Relaxed structures: Pm-3m TmMg(100) on Pm-3m CoAl(100)

5 cells of TmMg(100) on 9 of CoAl(100), with [02-1] along [010]; the film is strained by +1.1% and +1.1% in the plane and −1.3% along its normal. The learned potential PET-MAD placed the film on the substrate, for up to three pairs of terminations. DFT then relaxed up to 6 Å on each side of the interface, with the rest of the substrate held and the rest of the film rigid, and the same atoms of each slab alone.

The interface (45 Al, 45 Co, 20 Mg and 20 Tm atoms), relaxed in r2SCAN+rVV10:
130
Lattice="8.4495 0 0 0 8.4495 0 0 0 40.96" pbc="T T F"
Al 1.407 1.409 6.504
Al 4.223 1.409 6.504
Al 7.04 1.409 6.504
Al 1.407 4.226 6.504
Al 4.223 4.226 6.504
Al 7.04 4.226 6.504
Al 1.407 7.043 6.504
Al 4.223 7.043 6.504
Al 7.04 7.043 6.504
Co -0.001 -0.001 7.828
Co 2.816 -0.001 7.828
Co 5.633 -0.001 7.828
Co -0.001 2.816 7.828
Co 2.816 2.816 7.828
Co 5.633 2.816 7.828
Co -0.001 5.633 7.828
Co 2.816 5.633 7.828
Co 5.633 5.633 7.828
Al 1.408 1.408 9.282
Al 4.224 1.408 9.282
Al 7.041 1.408 9.282
Al 1.408 4.224 9.282
Al 4.224 4.224 9.282
Al 7.041 4.224 9.282
Al 1.408 7.041 9.282
Al 4.224 7.041 9.282
Al 7.041 7.041 9.282
Co 0.001 0 10.673
Co 2.817 0 10.673
Co 5.634 0 10.673
Co 0.001 2.817 10.673
Co 2.817 2.817 10.673
Co 5.634 2.817 10.673
Co 0.001 5.633 10.673
Co 2.817 5.633 10.673
Co 5.634 5.633 10.673
Al 1.408 1.408 12.075
Al 4.225 1.408 12.075
Al 7.041 1.408 12.075
Al 1.408 4.225 12.075
Al 4.225 4.225 12.075
Al 7.041 4.225 12.075
Al 1.408 7.041 12.075
Al 4.225 7.041 12.075
Al 7.041 7.041 12.075
Co 0 0 13.483
Co 2.816 0 13.483
Co 5.633 0 13.483
Co 0 2.816 13.483
Co 2.816 2.816 13.483
Co 5.633 2.816 13.483
Co 0 5.633 13.483
Co 2.816 5.633 13.483
Co 5.633 5.633 13.483
Al 1.417 1.407 14.913
Al 4.221 1.411 14.915
Al 7.046 1.415 14.905
Al 1.417 4.226 14.911
Al 4.219 4.219 14.91
Al 7.043 4.223 14.906
Al 1.417 7.042 14.911
Al 4.224 7.045 14.911
Al 7.038 7.041 14.9
Co 5.638 0.019 16.305
Co 0.019 2.819 16.29
Co 2.821 2.814 16.315
Co 5.628 2.816 16.292
Co 0.004 5.642 16.288
Co 2.829 5.636 16.298
Co 5.617 5.625 16.289
Co 0.002 8.444 16.291
Co 2.825 8.446 16.32
Al 7.075 1.447 17.73
Al 7.063 4.226 17.733
Al 6.994 7.002 17.696
Al 1.403 1.373 17.778
Al 4.21 1.388 17.818
Al 4.245 4.201 17.794
Al 1.391 4.277 17.762
Al 1.421 7.039 17.781
Al 4.292 7.094 17.786
Co 8.315 8.321 19.048
Co 5.671 2.79 19.108
Co 0.015 2.876 19.111
Co 2.714 2.851 19.121
Co 5.715 5.577 19.142
Co 2.914 5.683 19.051
Co 5.801 0.094 19.213
Co 8.394 5.69 19.165
Co 2.819 8.409 19.235
Tm 0.935 1.189 20.756
Tm 4.527 6.933 20.823
Tm 4.082 1.821 20.895
Tm 6.943 3.965 20.943
Tm 1.692 4.75 20.88
Mg 7.728 6.99 21.416
Mg 6.444 1.051 22.651
Mg 2.582 7.922 22.887
Mg 4.303 4.413 22.972
Mg 1.232 2.716 23.292
Tm 5.358 6.994 24.59
Tm 3.822 1.81 24.689
Tm 6.988 3.657 24.661
Tm 1.857 5.388 24.711
Tm 0.177 0.144 24.755
Mg 6.17 1.062 26.487
Mg 1.101 2.752 26.487
Mg 4.481 4.441 26.487
Mg 7.86 6.131 26.487
Mg 2.791 7.821 26.487
Tm 0.256 0.217 28.331
Tm 3.635 1.907 28.331
Tm 7.015 3.596 28.331
Tm 1.946 5.286 28.331
Tm 5.325 6.976 28.331
Mg 6.173 1.061 30.212
Mg 1.103 2.751 30.212
Mg 4.483 4.441 30.212
Mg 7.863 6.131 30.212
Mg 2.793 7.821 30.212
Tm 0.256 0.215 32.136
Tm 3.636 1.905 32.136
Tm 7.016 3.595 32.136
Tm 1.946 5.285 32.136
Tm 5.326 6.974 32.136
Mg 6.174 1.059 34.099
Mg 1.104 2.749 34.099
Mg 4.484 4.439 34.099
Mg 7.864 6.129 34.099
Mg 2.794 7.819 34.099

The strained slab of Pm-3m TmMg(100) alone (20 Mg and 20 Tm atoms), relaxed in r2SCAN+rVV10:
40
Lattice="8.4495 0 0 0 8.4495 0 0 0 26.88" pbc="T T F"
Tm 0.303 0.248 7.134
Tm 3.683 1.938 7.134
Tm 7.062 3.628 7.134
Tm 1.993 5.318 7.134
Tm 5.372 7.008 7.134
Mg 6.218 1.093 8.867
Mg 1.148 2.783 8.867
Mg 4.528 4.473 8.867
Mg 7.907 6.163 8.867
Mg 2.838 7.853 8.867
Tm 0.303 0.248 10.67
Tm 3.683 1.938 10.67
Tm 7.062 3.628 10.67
Tm 1.993 5.318 10.67
Tm 5.372 7.008 10.67
Mg 6.218 1.093 12.471
Mg 1.148 2.783 12.471
Mg 4.528 4.473 12.471
Mg 7.907 6.163 12.471
Mg 2.838 7.853 12.471
Tm 0.303 0.248 14.315
Tm 3.683 1.938 14.315
Tm 7.062 3.628 14.315
Tm 1.993 5.318 14.315
Tm 5.372 7.008 14.315
Mg 6.22 1.093 16.195
Mg 1.15 2.783 16.195
Mg 4.53 4.473 16.195
Mg 7.91 6.163 16.195
Mg 2.84 7.853 16.195
Tm 0.303 0.247 18.12
Tm 3.683 1.936 18.12
Tm 7.063 3.626 18.12
Tm 1.993 5.316 18.12
Tm 5.373 7.006 18.12
Mg 6.221 1.091 20.083
Mg 1.151 2.781 20.083
Mg 4.531 4.471 20.083
Mg 7.911 6.161 20.083
Mg 2.841 7.851 20.083

The interface (45 Al, 45 Co, 20 Mg and 20 Tm atoms), relaxed in r2SCAN+rVV10:
130
Lattice="8.4495 0 0 0 8.4495 0 0 0 40.32" pbc="T T F"
Al 1.407 1.409 6.734
Al 4.223 1.409 6.734
Al 7.04 1.409 6.734
Al 1.407 4.226 6.734
Al 4.223 4.226 6.734
Al 7.04 4.226 6.734
Al 1.407 7.043 6.734
Al 4.223 7.043 6.734
Al 7.04 7.043 6.734
Co -0.001 -0.001 8.057
Co 2.816 -0.001 8.057
Co 5.633 -0.001 8.057
Co -0.001 2.816 8.057
Co 2.816 2.816 8.057
Co 5.633 2.816 8.057
Co -0.001 5.633 8.057
Co 2.816 5.633 8.057
Co 5.633 5.633 8.057
Al 1.408 1.408 9.511
Al 4.224 1.408 9.511
Al 7.041 1.408 9.511
Al 1.408 4.224 9.511
Al 4.224 4.224 9.511
Al 7.041 4.224 9.511
Al 1.408 7.041 9.511
Al 4.224 7.041 9.511
Al 7.041 7.041 9.511
Co 0.001 0 10.902
Co 2.817 0 10.902
Co 5.634 0 10.902
Co 0.001 2.817 10.902
Co 2.817 2.817 10.902
Co 5.634 2.817 10.902
Co 0.001 5.633 10.902
Co 2.817 5.633 10.902
Co 5.634 5.633 10.902
Al 1.408 1.408 12.304
Al 4.225 1.408 12.304
Al 7.041 1.408 12.304
Al 1.408 4.225 12.304
Al 4.225 4.225 12.304
Al 7.041 4.225 12.304
Al 1.408 7.041 12.304
Al 4.225 7.041 12.304
Al 7.041 7.041 12.304
Co 0 0 13.713
Co 2.816 0 13.713
Co 5.633 0 13.713
Co 0 2.816 13.713
Co 2.816 2.816 13.713
Co 5.633 2.816 13.713
Co 0 5.633 13.713
Co 2.816 5.633 13.713
Co 5.633 5.633 13.713
Al 1.408 1.407 15.135
Al 4.227 1.408 15.135
Al 7.041 1.408 15.134
Al 1.407 4.225 15.135
Al 4.226 4.226 15.135
Al 7.042 4.225 15.134
Al 1.409 7.042 15.134
Al 4.225 7.041 15.135
Al 7.042 7.041 15.131
Co 2.817 2.816 16.525
Co 5.639 2.819 16.523
Co 8.445 2.814 16.523
Co 2.814 5.638 16.523
Co 5.635 5.636 16.523
Co 8.448 5.634 16.523
Co 0 8.447 16.523
Co 2.82 8.444 16.523
Co 5.636 8.448 16.523
Al 1.406 1.39 17.975
Al 4.244 1.405 17.975
Al 7.041 1.399 17.998
Al 1.391 4.228 17.975
Al 4.229 4.243 17.974
Al 7.045 4.233 17.998
Al 1.401 7.043 17.997
Al 4.234 7.039 17.998
Al 7.043 7.041 17.978
Co 2.817 2.816 19.253
Co 5.638 0.016 19.372
Co 8.407 2.78 19.352
Co 5.679 2.853 19.352
Co -0.001 5.614 19.374
Co 5.618 5.636 19.373
Co 2.781 5.677 19.351
Co 0.021 8.447 19.373
Co 2.853 8.405 19.352
Mg 4.292 1.543 20.845
Mg 1.343 4.085 20.848
Mg 4.09 4.292 20.841
Mg 7.045 7.042 20.785
Mg 1.548 1.341 20.852
Tm 7.186 1.327 21.297
Tm 6.897 4.308 21.31
Tm 1.33 6.893 21.304
Tm 4.31 7.183 21.303
Tm 2.837 2.825 23.089
Mg 7.064 7.039 23.877
Mg 1.977 0.122 24.089
Mg 5.529 1.944 24.097
Mg 0.143 3.689 24.088
Mg 3.725 5.508 24.094
Tm 7.913 1.125 26.051
Tm 2.844 2.814 26.051
Tm 6.223 4.504 26.051
Tm 1.154 6.194 26.051
Tm 4.534 7.884 26.051
Mg 1.999 0.28 27.895
Mg 5.378 1.97 27.895
Mg 0.309 3.659 27.895
Mg 3.688 5.349 27.895
Mg 7.068 7.039 27.895
Tm 7.91 1.124 29.815
Tm 2.84 2.814 29.815
Tm 6.22 4.504 29.815
Tm 1.15 6.194 29.815
Tm 4.53 7.883 29.815
Mg 2.001 0.282 31.719
Mg 5.38 1.972 31.719
Mg 0.311 3.661 31.719
Mg 3.691 5.351 31.719
Mg 7.07 7.041 31.719
Tm 7.914 1.123 33.567
Tm 2.845 2.813 33.567
Tm 6.224 4.503 33.567
Tm 1.155 6.192 33.567
Tm 4.534 7.882 33.567

The strained slab of Pm-3m TmMg(100) alone (20 Mg and 20 Tm atoms), relaxed in r2SCAN+rVV10:
40
Lattice="8.4495 0 0 0 8.4495 0 0 0 26.88" pbc="T T F"
Mg 2.02 0.279 6.963
Mg 5.399 1.968 6.963
Mg 0.33 3.658 6.963
Mg 3.709 5.348 6.963
Mg 7.089 7.038 6.963
Tm 7.934 1.123 8.93
Tm 2.864 2.813 8.93
Tm 6.244 4.503 8.931
Tm 1.175 6.193 8.93
Tm 4.554 7.883 8.93
Mg 2.019 0.279 10.766
Mg 5.399 1.968 10.766
Mg 0.329 3.658 10.766
Mg 3.709 5.348 10.766
Mg 7.089 7.038 10.766
Tm 7.934 1.123 12.566
Tm 2.864 2.813 12.566
Tm 6.244 4.503 12.566
Tm 1.174 6.193 12.566
Tm 4.554 7.883 12.566
Mg 2.019 0.279 14.41
Mg 5.399 1.968 14.41
Mg 0.329 3.658 14.41
Mg 3.709 5.348 14.41
Mg 7.088 7.038 14.41
Tm 7.93 1.123 16.33
Tm 2.86 2.813 16.33
Tm 6.24 4.503 16.33
Tm 1.17 6.192 16.33
Tm 4.55 7.882 16.33
Mg 2.021 0.281 18.234
Mg 5.401 1.97 18.234
Mg 0.331 3.66 18.234
Mg 3.711 5.35 18.234
Mg 7.09 7.04 18.234
Tm 7.934 1.122 20.082
Tm 2.865 2.812 20.082
Tm 6.245 4.502 20.082
Tm 1.175 6.191 20.082
Tm 4.555 7.881 20.082
